Relaxed crystal structures

BaSeS (Cc), relaxed in r2SCAN+rVV10:
{"group": "Cc", "cell": {"a": 9.534, "b": 4.838, "c": 9.191, "beta": 118.13}, "sites": [["Ba", "4a", 0, 0.1366, 0.25], ["S", "4a", 0.1574, 0.3654, 0.0242], ["Se", "4a", 0.3404, 0.1411, 0.9761]]}

BaSeS (P-1), relaxed in r2SCAN+rVV10:
{"group": "P-1", "cell": {"a": 5.436, "b": 5.296, "c": 9.164, "alpha": 114.49, "beta": 115.69, "gamma": 53.42}, "sites": [["Ba", "2i", 0.8611, 0.1346, 0.2416], ["S", "2i", 0.8121, 0.5148, 0.0182], ["Se", "2i", 0.5278, 0.7813, 0.5319]]}

RaSeS (P-1), relaxed in r2SCAN+rVV10:
{"group": "P-1", "cell": {"a": 5.563, "b": 5.389, "c": 9.481, "alpha": 114.54, "beta": 115.78, "gamma": 53.49}, "sites": [["Ra", "2i", 0.8541, 0.1431, 0.2419], ["S", "2i", 0.8194, 0.5093, 0.0178], ["Se", "2i", 0.5216, 0.7895, 0.5308]]}

RaSeS (Fmmm), relaxed in r2SCAN+rVV10:
{"group": "Fmmm", "cell": {"a": 9.45, "b": 9.286, "c": 8.609}, "sites": [["Ra", "8f", 0.25, 0.25, 0.25], ["S", "8g", 0.1128, 0, 0], ["Se", "8h", 0, 0.3719, 0]]}

RaSeS (P4/mmm), relaxed in r2SCAN+rVV10:
{"group": "P4/mmm", "cell": {"a": 4.51, "c": 9.441}, "sites": [["Ra", "1a", 0, 0, 0], ["Ra", "1d", 0.5, 0.5, 0.5], ["S", "2g", 0, 0, 0.3878], ["Se", "2h", 0.5, 0.5, 0.1263]]}

BaSeS (P4/mmm), relaxed in r2SCAN+rVV10:
{"group": "P4/mmm", "cell": {"a": 4.366, "c": 9.54}, "sites": [["Ba", "1a", 0, 0, 0], ["Ba", "1d", 0.5, 0.5, 0.5], ["S", "2g", 0, 0, 0.389], ["Se", "2h", 0.5, 0.5, 0.1252]]}

RaSeS (C2/m), relaxed in r2SCAN+rVV10:
{"group": "C2/m", "cell": {"a": 6.542, "b": 6.353, "c": 9.336, "beta": 100.15}, "sites": [["Ra", "2a", 0, 0, 0], ["Ra", "2d", 0, 0.5, 0.5], ["S", "4i", 0.0562, 0, 0.6144], ["Se", "4i", 0.5628, 0, 0.1298]]}

RaSeS (C2/m), relaxed in r2SCAN+rVV10:
{"group": "C2/m", "cell": {"a": 6.416, "b": 6.36, "c": 9.397, "beta": 98.39}, "sites": [["Ra", "4i", 0.2869, 0, 0.7255], ["S", "4i", 0.7563, 0, 0.629], ["Se", "4i", 0.8358, 0, 0.8752]]}

RaSeS (P21/m), relaxed in r2SCAN+rVV10:
{"group": "P2_1/m", "cell": {"a": 4.501, "b": 4.505, "c": 9.635, "beta": 100.75}, "sites": [["Ra", "2e", 0.3321, 0.25, 0.723], ["S", "2e", 0.786, 0.75, 0.6263], ["Se", "2e", 0.9011, 0.75, 0.867]]}

BaSeS (C2/m), relaxed in r2SCAN+rVV10:
{"group": "C2/m", "cell": {"a": 6.22, "b": 6.163, "c": 9.393, "beta": 98.34}, "sites": [["Ba", "4i", 0.2821, 0, 0.7232], ["S", "4i", 0.7523, 0, 0.6282], ["Se", "4i", 0.8333, 0, 0.8744]]}
